Relaxed structures: La2GaAl7

In La2GaAl7, one La atom in 8 (next to 12 Al and 4 Ga) was replaced by Y or Ce. All runs used one cell of 40 atoms, in which the atoms and the lattice relaxed.

La2GaAl7 (P4mm), relaxed in PBEsol:
{"group": "P4mm", "cell": {"a": 4.267, "c": 11.25}, "sites": [["Al", "1a", 0, 0, 0.6125], ["Al", "1b", 0.5, 0.5, 0.1164], ["Al", "1b", 0.5, 0.5, 0.8899], ["Al", "2c", 0, 0.5, 0.2546], ["Al", "2c", 0, 0.5, 0.7511], ["Ga", "1a", 0, 0, 0.3897], ["La", "1a", 0, 0, 0.0007], ["La", "1b", 0.5, 0.5, 0.5024]]}

La2GaAl7 (P4mm), relaxed in HSE06:
{"group": "P4mm", "cell": {"a": 4.31, "c": 11.263}, "sites": [["Al", "1a", 0, 0, 0.6142], ["Al", "1b", 0.5, 0.5, 0.1169], ["Al", "1b", 0.5, 0.5, 0.889], ["Al", "2c", 0, 0.5, 0.2539], ["Al", "2c", 0, 0.5, 0.7513], ["Ga", "1a", 0, 0, 0.3891], ["La", "1a", 0, 0, 0.0002], ["La", "1b", 0.5, 0.5, 0.503]]}

Y substituting for La (next to 12 Al and 4 Ga) in La2GaAl7 (P4mm), 1 in 8, relaxed in PBEsol:
{"group": "I4mm", "cell": {"a": 8.501, "c": 22.512}, "sites": [["Al", "2a", 0, 0, 0.1897], ["Al", "2a", 0, 0, 0.3029], ["Al", "2a", 0, 0, 0.6938], ["Al", "2a", 0, 0, 0.8073], ["Al", "4b", 0, 0.5, 0.1918], ["Al", "4b", 0, 0.5, 0.3049], ["Al", "8c", 0.2468, 0.2468, 0.4443], ["Al", "8d", 0, 0.2476, 0.6231], ["Al", "8d", 0, 0.2478, 0.3738], ["Al", "8d", 0, 0.2522, 0.1216], ["Al", "8d", 0, 0.2523, 0.8758], ["Ga", "8c", 0.2472, 0.2472, 0.5547], ["La", "2a", 0, 0, 0.9985], ["La", "4b", 0, 0.5, 0.4988], ["La", "8c", 0.25, 0.25, 0.7497], ["Y", "2a", 0, 0, 0.4991]]}

Y substituting for La (next to 12 Al and 4 Ga) in La2GaAl7 (P4mm), 1 in 8, relaxed in r2SCAN:
{"group": "I4mm", "cell": {"a": 8.596, "c": 22.469}, "sites": [["Al", "2a", 0, 0, 0.1887], ["Al", "2a", 0, 0, 0.3035], ["Al", "2a", 0, 0, 0.6933], ["Al", "2a", 0, 0, 0.8083], ["Al", "4b", 0, 0.5, 0.191], ["Al", "4b", 0, 0.5, 0.3059], ["Al", "8c", 0.2468, 0.2468, 0.4435], ["Al", "8d", 0, 0.2471, 0.6231], ["Al", "8d", 0, 0.2471, 0.374], ["Al", "8d", 0, 0.2524, 0.8759], ["Al", "8d", 0, 0.2524, 0.1216], ["Ga", "8c", 0.2471, 0.2471, 0.5552], ["La", "2a", 0, 0, 0.9982], ["La", "4b", 0, 0.5, 0.4985], ["La", "8c", 0.25, 0.25, 0.75], ["Y", "2a", 0, 0, 0.4983]]}

Y substituting for La (next to 12 Al and 4 Ga) in La2GaAl7 (P4mm), 1 in 8, relaxed in HSE06:
{"group": "I4mm", "cell": {"a": 8.585, "c": 22.538}, "sites": [["Al", "2a", 0, 0, 0.1893], ["Al", "2a", 0, 0, 0.3032], ["Al", "2a", 0, 0, 0.6937], ["Al", "2a", 0, 0, 0.8079], ["Al", "4b", 0, 0.5, 0.1915], ["Al", "4b", 0, 0.5, 0.3054], ["Al", "8c", 0.2468, 0.2468, 0.4434], ["Al", "8d", 0, 0.2475, 0.6235], ["Al", "8d", 0, 0.2475, 0.3737], ["Al", "8d", 0, 0.2523, 0.1219], ["Al", "8d", 0, 0.2524, 0.8756], ["Ga", "8c", 0.247, 0.247, 0.5549], ["La", "2a", 0, 0, 0.9982], ["La", "4b", 0, 0.5, 0.4985], ["La", "8c", 0.25, 0.25, 0.7499], ["Y", "2a", 0, 0, 0.4986]]}

Ce substituting for La (next to 12 Al and 4 Ga) in La2GaAl7 (P4mm), 1 in 8, spin-polarized, relaxed in PBEsol:
{"group": "I4mm", "cell": {"a": 8.517, "c": 22.482}, "sites": [["Al", "2a", 0, 0, 0.1905], ["Al", "2a", 0, 0, 0.304], ["Al", "2a", 0, 0, 0.6928], ["Al", "2a", 0, 0, 0.8063], ["Al", "4b", 0, 0.5, 0.1917], ["Al", "4b", 0, 0.5, 0.3051], ["Al", "8c", 0.2479, 0.2479, 0.4441], ["Al", "8d", 0, 0.2484, 0.3742], ["Al", "8d", 0, 0.2484, 0.6229], ["Al", "8d", 0, 0.251, 0.122], ["Al", "8d", 0, 0.2511, 0.8753], ["Ce", "2a", 0, 0, 0.4987], ["Ga", "8c", 0.248, 0.248, 0.5549], ["La", "2a", 0, 0, 0.9987], ["La", "4b", 0, 0.5, 0.4988], ["La", "8c", 0.2499, 0.2499, 0.7496]]}

Ce substituting for La (next to 12 Al and 4 Ga) in La2GaAl7 (P4mm), 1 in 8, spin-polarized, relaxed in HSE06:
{"group": "I4mm", "cell": {"a": 8.613, "c": 22.522}, "sites": [["Al", "2a", 0, 0, 0.1905], ["Al", "2a", 0, 0, 0.3045], ["Al", "2a", 0, 0, 0.6924], ["Al", "2a", 0, 0, 0.8065], ["Al", "4b", 0, 0.5, 0.1915], ["Al", "4b", 0, 0.5, 0.3056], ["Al", "8c", 0.2489, 0.2489, 0.443], ["Al", "8d", 0, 0.2489, 0.374], ["Al", "8d", 0, 0.249, 0.6233], ["Al", "8d", 0, 0.2508, 0.8749], ["Al", "8d", 0, 0.2509, 0.1226], ["Ce", "2a", 0, 0, 0.4987], ["Ga", "8c", 0.2491, 0.2491, 0.5553], ["La", "2a", 0, 0, 0.9983], ["La", "4b", 0, 0.5, 0.4985], ["La", "8c", 0.25, 0.25, 0.7499]]}
